Relaxed structures: I4/m CsAgO(101) on Cmcm Ta3N5(001)

1 cell of CsAgO(101) on 3 of Ta3N5(001), with [11-1] along [310]; the film is strained by +1.2% and −1.9% in the plane and +0.7% along its normal. The learned potential PET-MAD placed the film on the substrate, for up to three pairs of terminations. DFT then relaxed up to 6 Å on each side of the interface, with the rest of the substrate held and the rest of the film rigid, and the same atoms of each slab alone.

The strained slab of I4/m CsAgO(101) alone (16 Ag, 16 Cs and 16 O atoms), relaxed in r2SCAN+rVV10:
48
Lattice="5.811 5.1202 0 -5.811 5.1202 0 0 0 34.56" pbc="T T F"
Cs 0.348 4.741 6.756
O -1.509 6.231 7.874
Cs 3.628 6.307 8.415
Ag -2.725 7.737 8.473
Ag -2.722 4.78 8.62
O 1.842 4.129 9.148
O 1.93 8.432 9.443
Ag 0.667 2.66 9.987
Ag -5.115 4.809 10.107
Cs 0.162 6.361 10.379
O -0.53 1.195 10.791
Cs 3.427 4.293 11.944
Cs -2.339 3.207 12.003
O 1.626 6.302 13.101
Cs 0.869 1.173 13.572
Ag 0.413 4.837 13.857
Ag 0.409 7.758 13.863
O -0.803 3.372 14.611
O -0.81 9.216 14.623
Ag -2.023 4.827 15.376
Ag -2.029 7.757 15.383
Cs 3.33 6.297 15.665
O -3.236 6.287 16.136
Cs 0.76 3.201 17.262
Cs 0.758 9.39 17.269
O -1.051 1.182 18.395
Cs -1.808 6.293 18.865
Ag 3.547 4.837 19.15
Ag -2.268 2.637 19.156
O 2.331 3.372 19.904
O -3.487 4.096 19.916
Ag 1.111 4.827 20.669
Ag 1.104 7.757 20.676
Cs 0.653 1.176 20.958
O -0.102 6.287 21.429
Cs -1.951 4.259 22.528
Cs -1.898 8.29 22.605
O -3.76 6.281 23.752
Cs 1.373 6.237 24.165
Ag 0.829 2.673 24.435
Ag -4.949 4.806 24.559
O -0.4 4.178 25.099
O -0.306 8.463 25.425
Ag -1.564 2.714 25.922
Ag 4.251 4.859 26.081
Cs -2.125 6.279 26.147
O 3.04 6.38 26.662
Cs 1.186 7.824 27.88

The interface (16 Ag, 16 Cs, 75 N, 16 O and 45 Ta atoms), relaxed in r2SCAN+rVV10:
168
Lattice="5.811 5.1202 0 -5.811 5.1202 0 0 0 60.48" pbc="T T F"
N -1.94 2.02 6.649
N 1.934 2.02 6.649
N -0.003 7.14 6.649
Ta -0.003 1.461 6.915
Ta -1.94 6.581 6.915
Ta 1.934 6.581 6.915
N -1.939 4.817 7.372
N 1.935 4.817 7.372
N -0.002 9.937 7.372
Ta -1.938 3.241 8.475
Ta 1.936 3.241 8.475
Ta -0.001 8.361 8.475
N -0.001 2.507 8.584
N -1.938 7.627 8.584
N 1.936 7.627 8.584
N -1.935 4.658 9.983
N 1.939 4.658 9.983
N 0.002 9.778 9.983
N -1.938 1.987 10.386
N 1.937 1.987 10.386
N -0.001 7.107 10.386
Ta 0.002 1.381 10.584
Ta -1.935 6.501 10.584
Ta 1.939 6.501 10.584
Ta -1.937 3.752 11.796
Ta 1.937 3.752 11.796
Ta 0 8.872 11.796
N 0 3.158 11.936
N -1.937 8.278 11.936
N 1.937 8.278 11.936
N 0 0.482 12.404
N -1.937 5.602 12.404
N 1.937 5.602 12.404
Ta 0 2.016 13.748
N -1.937 2.694 13.748
N 1.937 2.694 13.748
Ta -1.937 7.136 13.748
Ta 1.937 7.136 13.748
N 0 7.814 13.748
N 0 0.482 15.092
N -1.937 5.602 15.092
N 1.937 5.602 15.092
N 0 3.158 15.559
N -1.937 8.278 15.559
N 1.937 8.278 15.559
Ta -1.937 3.752 15.699
Ta 1.937 3.752 15.699
Ta 0 8.872 15.699
Ta 0 1.369 16.932
Ta -1.937 6.489 16.932
Ta 1.937 6.489 16.932
N -1.937 1.963 17.072
N 1.937 1.963 17.072
N 0 7.083 17.072
N -1.937 4.639 17.54
N 1.937 4.639 17.54
N 0 9.759 17.54
N 0 2.426 18.884
Ta -1.937 3.104 18.884
Ta 1.937 3.104 18.884
N -1.937 7.547 18.884
N 1.937 7.547 18.884
Ta 0 8.224 18.884
N -1.937 4.639 20.228
N 1.937 4.639 20.228
N 0 9.759 20.228
N -1.937 1.963 20.695
N 1.937 1.963 20.695
N 0 7.083 20.695
Ta 0 1.369 20.835
Ta -1.937 6.489 20.835
Ta 1.937 6.489 20.835
Ta -1.937 3.752 22.068
Ta 1.937 3.752 22.068
Ta 0 8.872 22.068
N 0 3.158 22.208
N -1.937 8.278 22.208
N 1.937 8.278 22.208
N 0 0.482 22.676
N -1.937 5.602 22.676
N 1.937 5.602 22.676
Ta 0 2.016 24.02
N -1.937 2.694 24.02
N 1.937 2.694 24.02
Ta -1.937 7.136 24.02
Ta 1.937 7.136 24.02
N 0 7.814 24.02
N 0 0.482 25.364
N -1.937 5.602 25.364
N 1.937 5.602 25.364
N 0 3.158 25.831
N -1.937 8.278 25.831
N 1.937 8.278 25.831
Ta -1.937 3.752 25.971
Ta 1.937 3.752 25.971
Ta 0 8.872 25.971
Ta 0.008 1.376 27.173
Ta -1.942 6.489 27.176
Ta 1.934 6.548 27.178
N 1.939 1.969 27.338
N -1.939 1.974 27.393
N 0.002 7.103 27.395
N -1.915 4.641 27.787
N 1.94 4.677 27.789
N -0.019 9.77 27.79
N 0.063 2.511 29.161
Ta 1.955 3.344 29.207
N -1.982 7.619 29.152
Ta -1.985 3.172 29.289
N 1.923 7.593 29.258
Ta 0.039 8.333 29.292
N -2.014 4.683 30.462
N 1.955 4.737 30.533
N 0.068 9.878 30.469
Ta 0.067 1.459 30.795
Ta -1.979 6.491 30.767
N -1.868 1.895 31.029
N -0.093 7.082 31.047
Ta 1.912 6.495 31.098
N 1.978 1.93 31.278
Cs 4.033 4.167 32.841
O 1.947 6.319 33.057
Ag 0.86 4.833 34.099
Ag 1.046 7.787 34.219
Cs -4.099 6.265 34.327
O 0.019 3.397 35.289
O 0.045 9.22 35.3
Ag -1.201 4.859 36.027
Cs 4.068 6.397 36.134
Ag -1.169 7.764 36.06
O -2.424 6.325 36.778
Cs 1.537 3.245 37.865
Cs -4.285 4.332 37.891
O -0.31 1.224 38.976
Cs -1.067 6.354 39.446
Ag -1.523 2.69 39.731
Ag 4.284 4.889 39.738
O 3.065 3.43 40.498
O -2.739 4.154 40.486
Ag 1.846 4.89 41.258
Ag 1.852 7.82 41.251
Cs 1.394 1.23 41.54
O 0.639 6.36 42.01
Cs -1.176 4.326 43.137
Cs -1.178 8.377 43.143
O -2.987 6.344 44.269
Cs 2.067 6.354 44.74
Ag 1.611 2.69 45.025
Ag -4.204 4.889 45.031
O 0.395 4.154 45.779
O 0.388 8.55 45.791
Ag -0.825 2.7 46.544
Ag 4.979 4.89 46.551
Cs -1.284 6.35 46.833
O 3.773 6.36 47.304
Cs 1.923 4.329 48.402
Cs 1.975 8.36 48.479
O 0.115 6.346 49.627
Cs -0.565 1.19 50.039
Ag -1.106 7.86 50.311
Ag -1.075 4.874 50.439
O 3.472 4.244 50.971
O -2.244 3.414 51.305
Ag 2.308 2.778 51.791
Ag -3.502 4.926 51.965
Cs 1.756 6.347 52.018
O 1.1 1.332 52.537
Cs -0.755 2.773 53.76

The strained slab of I4/m CsAgO(101) alone (16 Ag, 16 Cs and 16 O atoms), relaxed in r2SCAN+rVV10:
48
Lattice="5.811 5.1202 0 -5.811 5.1202 0 0 0 34.56" pbc="T T F"
Cs 4.237 4.768 6.754
O 2.389 6.273 7.873
Cs -4.101 6.357 8.417
Ag 1.173 7.781 8.47
Ag 1.173 4.826 8.624
O -0.07 9.294 9.142
O 0.013 3.362 9.451
Ag -1.247 7.83 9.985
Ag -1.221 4.86 10.112
Cs 4.056 6.408 10.378
O -2.446 6.369 10.792
Cs -4.303 4.344 11.943
Cs 1.554 3.255 12.009
O -0.295 1.224 13.103
Cs -1.053 6.354 13.573
Ag -1.508 2.69 13.858
Ag 4.298 4.889 13.865
O 3.079 3.43 14.625
O -2.724 4.154 14.613
Ag 1.86 4.89 15.384
Ag 1.866 7.82 15.378
Cs -4.403 6.35 15.667
O 0.654 6.36 16.137
Cs -1.161 4.325 17.264
Cs -1.163 8.377 17.27
O -2.973 6.344 18.396
Cs 2.081 6.354 18.867
Ag 1.626 2.69 19.151
Ag -4.19 4.889 19.158
O 0.41 4.154 19.906
O 0.402 8.55 19.918
Ag -0.811 2.7 20.671
Ag 4.994 4.89 20.678
Cs -1.269 6.35 20.96
O 3.788 6.36 21.43
Cs 1.938 4.329 22.529
Cs 1.989 8.36 22.605
O 0.129 6.346 23.754
Cs -0.55 1.19 24.166
Ag -1.091 7.859 24.438
Ag -1.06 4.874 24.566
O 3.487 4.244 25.098
O -2.23 3.414 25.432
Ag 2.322 2.778 25.918
Ag -3.487 4.925 26.092
Cs 1.771 6.346 26.145
O 1.114 1.331 26.664
Cs -0.741 2.772 27.887
